Relaxed crystal structures

Pb(OH)4 (Pc), relaxed in r2SCAN+rVV10:
{"group": "Pc", "cell": {"a": 5.562, "b": 5.792, "c": 5.968, "beta": 120.09}, "sites": [["Pb", "2a", 0, 0.7502, 0], ["O", "2a", 0.0727, 0.1106, 0.882], ["O", "2a", 0.9358, 0.4216, 0.1435], ["O", "2a", 0.4268, 0.7071, 0.1809], ["O", "2a", 0.585, 0.8469, 0.8298], ["H", "2a", 0.2671, 0.1486, 1.0111], ["H", "2a", 0.9451, 0.3035, 0.0294], ["H", "2a", 0.4707, 0.7231, 0.041], ["H", "2a", 0.5732, 1.0175, 0.8197]]}

Pb(OH)3 (R3), relaxed in r2SCAN:
{"group": "R3", "cell": {"a": 6.03, "c": 14.69}, "sites": [["Pb", "3a", 0, 0, 0], ["Pb", "3a", 0, 0, 0.506], ["O", "9b", 0.3561, 0.0774, 0.243], ["O", "9b", 0.3007, 0.3105, 0.0793], ["H", "9b", 0.2109, 0.9771, 0.2823], ["H", "9b", 0.3341, 0.2247, 0.1296]]}

Pb(OH)3 (P1), relaxed in r2SCAN:
{"group": "P1", "cell": {"a": 5.144, "b": 5.539, "c": 6.57, "alpha": 91.68, "beta": 59.37, "gamma": 113.54}, "sites": [["Pb", "1a", 0, 0, 0], ["Pb", "1a", 0.9618, 0.4884, 0.5147], ["O", "1a", 0.238, 0.2431, 0.184], ["O", "1a", 0.5052, 0.9537, 0.2885], ["O", "1a", 0.9144, 0.6165, 0.1701], ["O", "1a", 0.7384, 0.7542, 0.8328], ["O", "1a", 0.4804, 0.0242, 0.7055], ["O", "1a", 0.1491, 0.3625, 0.7712], ["H", "1a", 0.3252, 0.1352, 0.2245], ["H", "1a", 0.511, 0.9824, 0.4359], ["H", "1a", 0.6904, 0.4877, 0.2132], ["H", "1a", 0.5517, 0.5928, 0.9595], ["H", "1a", 0.5562, 0.9151, 0.7589], ["H", "1a", 0.1113, 0.4827, 0.884]]}
